Relaxed structures: F-43m BN(100) on Pnma CaZrO3(010)

10 cells of BN(100) on 2 of CaZrO3(010), with [02-1] along [101]; the film is strained by +1.0% and −2.4% in the plane and +0.4% along its normal. The learned potential PET-MAD placed the film on the substrate, for up to three pairs of terminations. DFT then relaxed up to 6 Å on each side of the interface, with the rest of the substrate held and the rest of the film rigid, and the same atoms of each slab alone.

The strained slab of F-43m BN(100) alone (80 B and 80 N atoms), relaxed in r2SCAN+rVV10:
160
Lattice="5.572 5.7655 0 -5.572 5.7655 0 0 0 26.88" pbc="T T F"
B -0.172 2.759 6.67
B -3.515 3.906 6.675
B 4.284 5.063 6.673
B 0.944 6.216 6.67
B -2.4 7.367 6.68
N -1.286 2.181 7.085
N 0.941 3.336 7.085
N -2.401 4.48 7.088
N 3.17 4.488 7.087
N -0.171 5.636 7.084
N 5.398 5.642 7.089
N -3.513 6.792 7.093
N 2.056 6.791 7.084
N -1.284 7.945 7.092
N 0.942 9.095 7.088
B -0.732 1.028 7.987
B 1.497 2.183 7.994
B -1.843 3.33 7.997
B 0.385 4.486 7.987
B -2.957 5.635 7.987
B 2.613 5.64 7.995
B -0.727 6.788 7.994
B 1.5 7.942 7.986
B -1.844 9.1 7.986
B 0.385 10.251 7.992
N 0.389 1.591 8.909
N 2.611 2.765 8.909
N -0.733 3.919 8.911
N 1.504 5.05 8.912
N -4.079 5.072 8.91
N -1.84 6.206 8.911
N 3.725 6.224 8.911
N 0.38 7.378 8.912
N 2.616 8.51 8.913
N -0.724 9.664 8.909
B -0.172 2.754 9.811
B -3.516 3.91 9.812
B 2.057 3.907 9.812
B -1.287 5.062 9.812
B 4.286 5.061 9.811
B -4.63 6.215 9.812
B 0.943 6.214 9.811
B -2.401 7.369 9.812
B 3.172 7.366 9.812
B -0.173 8.522 9.813
N -1.286 2.178 10.718
N 0.942 3.331 10.718
N -2.401 4.485 10.718
N 3.171 4.485 10.718
N -0.172 5.638 10.718
N 5.4 5.638 10.718
N -3.515 6.791 10.718
N 2.057 6.791 10.718
N -1.286 7.944 10.718
N 0.942 9.097 10.718
B -0.729 1.025 11.623
B 1.5 2.178 11.623
B -1.843 3.331 11.623
B 0.385 4.485 11.623
B -2.958 5.638 11.623
B 2.614 5.638 11.623
B -0.729 6.791 11.623
B 1.5 7.944 11.623
B -1.843 9.097 11.623
B 0.385 10.25 11.623
N 0.385 1.602 12.531
N 2.614 2.755 12.531
N -0.729 3.908 12.531
N -4.072 5.061 12.531
N 1.499 5.061 12.531
N -1.844 6.214 12.531
N 3.728 6.214 12.531
N 0.385 7.367 12.531
N 2.614 8.521 12.531
N -0.729 9.674 12.531
B -0.172 2.755 13.436
B -3.515 3.908 13.436
B 2.057 3.908 13.436
B -1.286 5.061 13.436
B 4.286 5.061 13.436
B -4.629 6.214 13.436
B 0.942 6.214 13.436
B -2.401 7.367 13.436
B 3.171 7.367 13.436
B -0.172 8.521 13.436
N -1.286 2.178 14.344
N 0.942 3.331 14.344
N -2.401 4.485 14.344
N 3.171 4.485 14.344
N -0.172 5.638 14.344
N 5.4 5.638 14.344
N -3.515 6.791 14.344
N 2.057 6.791 14.344
N -1.286 7.944 14.344
N 0.942 9.097 14.344
B -0.729 1.025 15.249
B 1.5 2.178 15.249
B -1.843 3.331 15.249
B 0.385 4.485 15.249
B -2.958 5.638 15.249
B 2.614 5.638 15.249
B -0.729 6.791 15.249
B 1.5 7.944 15.249
B -1.843 9.097 15.249
B 0.385 10.25 15.249
N 0.385 1.602 16.158
N 2.614 2.755 16.158
N -0.729 3.908 16.158
N -4.072 5.061 16.158
N 1.499 5.061 16.158
N -1.844 6.214 16.158
N 3.728 6.214 16.158
N 0.385 7.367 16.158
N 2.614 8.521 16.158
N -0.729 9.674 16.158
B -0.172 2.755 17.047
B -3.515 3.908 17.047
B 2.057 3.908 17.049
B -1.286 5.061 17.049
B 4.286 5.061 17.047
B -4.629 6.215 17.049
B 0.943 6.214 17.047
B -2.4 7.367 17.047
B 3.171 7.368 17.049
B -0.172 8.521 17.049
N -1.276 2.184 17.96
N 0.93 3.325 17.961
N -2.413 4.478 17.961
N 3.182 4.491 17.96
N -0.161 5.644 17.96
N 5.388 5.631 17.961
N -3.505 6.797 17.96
N 2.044 6.784 17.961
N -1.299 7.938 17.961
N 0.953 9.103 17.96
B -0.73 1.026 18.864
B 1.499 2.178 18.873
B -1.845 3.331 18.873
B 0.384 4.485 18.864
B -2.959 5.638 18.864
B 2.613 5.637 18.873
B -0.73 6.79 18.873
B 1.499 7.945 18.864
B -1.845 9.098 18.864
B 0.384 10.25 18.873
N 0.389 1.591 19.782
N 2.606 2.764 19.786
N -0.738 3.917 19.786
N -4.081 5.07 19.786
N 1.503 5.05 19.782
N -1.84 6.203 19.782
N 3.72 6.223 19.786
N 0.377 7.376 19.786
N 2.618 8.51 19.782
N -0.726 9.663 19.782
B 2.054 3.909 20.167
B -1.289 5.062 20.167
B -4.632 6.215 20.167
B 3.169 7.368 20.167
B -0.174 8.521 20.167

The interface (80 B, 20 Ca, 80 N, 60 O and 20 Zr atoms), relaxed in r2SCAN+rVV10:
260
Lattice="5.572 5.7655 0 -5.572 5.7655 0 0 0 48" pbc="T T F"
O -1.06 3.982 7.211
O -1.725 6.866 7.214
O 3.847 6.866 7.214
O -1.06 9.748 7.211
Zr -2.662 2.891 7.637
Zr -0.125 5.772 7.637
Zr 5.446 5.772 7.637
Zr -2.662 8.656 7.637
O 1.19 1.575 7.993
O -3.976 4.459 7.992
O 1.596 4.459 7.992
O 1.19 7.341 7.993
Ca 0.138 3.135 9.433
Ca -2.925 6.018 9.432
Ca 2.647 6.018 9.432
Ca 0.138 8.901 9.433
O -2.163 2.646 9.549
O -0.623 5.529 9.549
O 4.949 5.529 9.549
O -2.163 8.411 9.549
O 1.104 1.714 11.072
O -3.89 4.597 11.072
O 1.682 4.597 11.072
O 1.104 7.48 11.072
Zr 0.004 5.747 11.557
Zr -2.79 8.63 11.556
Zr 2.782 8.63 11.556
Zr 0.004 11.513 11.557
O -1.096 4.034 12
O -1.69 6.916 12
O 3.882 6.916 12
O -1.096 9.799 12
Ca -0.075 2.581 13.546
O 2.189 3.122 13.546
Ca -2.711 5.464 13.546
Ca 2.861 5.464 13.546
O -4.975 6.004 13.546
O 0.597 6.004 13.546
Ca -0.075 8.346 13.546
O 2.189 8.887 13.546
O -1.096 4.034 15.091
O -1.69 6.916 15.091
O 3.882 6.916 15.091
O -1.096 9.799 15.091
Zr 0 0 15.546
Zr -2.786 2.883 15.546
Zr 2.786 2.883 15.546
Zr 0 5.766 15.546
O 1.096 1.732 16
O -3.882 4.615 16
O 1.69 4.615 16
O 1.096 7.497 16
O -2.189 2.644 17.545
Ca 0.075 3.185 17.545
O -0.597 5.527 17.545
O 4.975 5.527 17.545
Ca -2.861 6.067 17.545
Ca 2.711 6.067 17.545
O -2.189 8.409 17.545
Ca 0.075 8.95 17.545
O 1.096 1.732 19.091
O -3.882 4.615 19.091
O 1.69 4.615 19.091
O 1.096 7.497 19.091
Zr 0 0 19.545
Zr -2.786 2.883 19.545
Zr 2.786 2.883 19.545
Zr 0 5.766 19.545
O -1.096 4.034 19.999
O -1.69 6.916 19.999
O 3.882 6.916 19.999
O -1.096 9.799 19.999
Ca -0.138 2.592 21.537
Ca 2.871 5.497 21.527
O 2.148 8.89 21.508
O 2.195 3.111 21.553
Ca -2.688 5.423 21.551
O -4.941 5.996 21.568
O 0.603 6.002 21.551
Ca -0.046 8.363 21.572
O 3.975 6.987 22.886
O -1.206 4.13 23.014
O -1.054 9.837 23.126
O -1.658 6.918 23.195
Zr -0.027 0.07 23.516
Zr 2.807 2.939 23.503
Zr 0.061 5.676 23.494
Zr 2.745 8.6 23.645
O 1.814 4.689 23.855
O 1.203 1.698 24.022
O 0.992 7.474 24.079
O -3.951 4.636 24.179
Ca -2.514 6.115 25.22
O -2.134 2.347 25.322
O -0.391 5.123 25.63
O -2.177 8.553 25.585
O 4.769 5.85 25.668
Ca 2.256 6.047 25.683
Ca 0.035 9.378 25.707
Ca 0.053 2.6 25.763
B -0.24 4.694 26.975
B 4.48 6.372 26.968
B -2.352 8.838 26.954
B -3.497 5.442 27.484
B 1.004 7.725 27.498
N -0.149 1.406 27.695
N 2.073 2.647 27.67
N -1.186 3.826 27.658
N -4.62 4.83 27.721
N 0.977 4.954 27.678
N 3.293 6.049 27.707
N -2.387 6.1 27.683
N -0.176 7.214 27.704
N 2.119 8.348 27.737
N -1.292 9.475 27.697
B -0.676 2.621 28.551
B 1.527 3.778 28.563
B -1.761 4.859 28.607
B 3.759 4.871 28.582
B 0.452 6.02 28.631
B -5.194 6.101 28.641
B 2.749 7.155 28.614
B -2.966 7.298 28.596
B -0.747 8.4 28.623
B 1.543 9.483 28.664
N -1.786 2.039 29.521
N 0.426 3.183 29.51
N -2.904 4.313 29.529
N 2.644 4.339 29.521
N -0.695 5.499 29.528
N 4.885 5.46 29.536
N 1.566 6.621 29.528
N -4.048 6.656 29.522
N -1.821 7.785 29.528
N 0.411 8.94 29.54
B 0.972 2.044 30.422
B -2.35 3.165 30.431
B -0.129 4.325 30.423
B -3.474 5.49 30.43
B 2.103 5.473 30.426
B -1.253 6.639 30.427
B 4.331 6.635 30.426
B 0.986 7.778 30.435
B -2.373 8.953 30.423
B -0.135 10.096 30.437
N -0.132 1.447 31.335
N 2.097 2.6 31.335
N -1.246 3.753 31.335
N -4.59 4.907 31.335
N 0.982 4.907 31.335
N -2.361 6.06 31.335
N 3.211 6.06 31.335
N -0.132 7.213 31.335
N 2.097 8.366 31.335
N -1.246 9.519 31.335
B -0.689 2.6 32.24
B 1.54 3.754 32.24
B -1.803 4.907 32.24
B 3.769 4.907 32.24
B -5.146 6.06 32.24
B 0.425 6.06 32.24
B -2.918 7.213 32.24
B 2.654 7.213 32.24
B -0.689 8.366 32.24
B 1.54 9.519 32.24
N -1.804 2.024 33.148
N 0.425 3.177 33.148
N -2.918 4.33 33.148
N 2.654 4.33 33.148
N -0.689 5.483 33.148
N 4.883 5.483 33.148
N -4.032 6.636 33.148
N 1.54 6.636 33.148
N -1.804 7.789 33.148
N 0.425 8.943 33.148
B 0.983 2.024 34.053
B -2.361 3.177 34.053
B -0.132 4.33 34.053
B -3.475 5.483 34.053
B 2.097 5.483 34.053
B -1.246 6.636 34.053
B 4.326 6.636 34.053
B 0.983 7.789 34.053
B -2.361 8.943 34.053
B -0.132 10.096 34.053
N -0.132 1.447 34.962
N 2.097 2.6 34.962
N -1.246 3.753 34.962
N -4.59 4.907 34.962
N 0.982 4.907 34.962
N -2.361 6.06 34.962
N 3.211 6.06 34.962
N -0.132 7.213 34.962
N 2.097 8.366 34.962
N -1.246 9.519 34.962
B -0.689 2.6 35.867
B 1.54 3.754 35.867
B -1.803 4.907 35.867
B 3.769 4.907 35.867
B -5.146 6.06 35.867
B 0.425 6.06 35.867
B -2.918 7.213 35.867
B 2.654 7.213 35.867
B -0.689 8.366 35.867
B 1.54 9.519 35.867
N -1.804 2.024 36.775
N 0.425 3.177 36.775
N -2.918 4.33 36.775
N 2.654 4.33 36.775
N -0.689 5.483 36.775
N 4.883 5.483 36.775
N -4.032 6.636 36.775
N 1.54 6.636 36.775
N -1.804 7.789 36.775
N 0.425 8.943 36.775
B 0.983 2.024 37.666
B -2.361 3.177 37.666
B -0.131 4.33 37.664
B -3.475 5.483 37.664
B 2.097 5.484 37.666
B -1.246 6.637 37.666
B 4.326 6.636 37.664
B 0.983 7.789 37.664
B -2.36 8.943 37.664
B -0.132 10.096 37.666
N -0.144 1.441 38.579
N 2.107 2.607 38.578
N -1.236 3.76 38.578
N -4.579 4.913 38.578
N 0.97 4.9 38.579
N -2.373 6.053 38.579
N 3.222 6.066 38.578
N -0.121 7.219 38.578
N 2.084 8.36 38.579
N -1.259 9.513 38.579
B -0.69 2.601 39.482
B 1.539 3.753 39.49
B -1.804 4.906 39.49
B 3.767 4.907 39.482
B -5.148 6.059 39.49
B 0.424 6.061 39.482
B -2.919 7.214 39.482
B 2.653 7.213 39.49
B -0.69 8.366 39.49
B 1.539 9.52 39.482
N -1.812 2.033 40.403
N 0.429 3.166 40.399
N -2.914 4.319 40.399
N 2.646 4.339 40.403
N -0.698 5.492 40.403
N 4.886 5.472 40.399
N -4.041 6.645 40.403
N 1.543 6.625 40.399
N -1.8 7.779 40.399
N 0.417 8.952 40.403
B 0.98 2.024 40.785
B -2.363 3.177 40.785
B 2.094 5.484 40.785
B -1.249 6.637 40.785
B -0.134 10.096 40.785
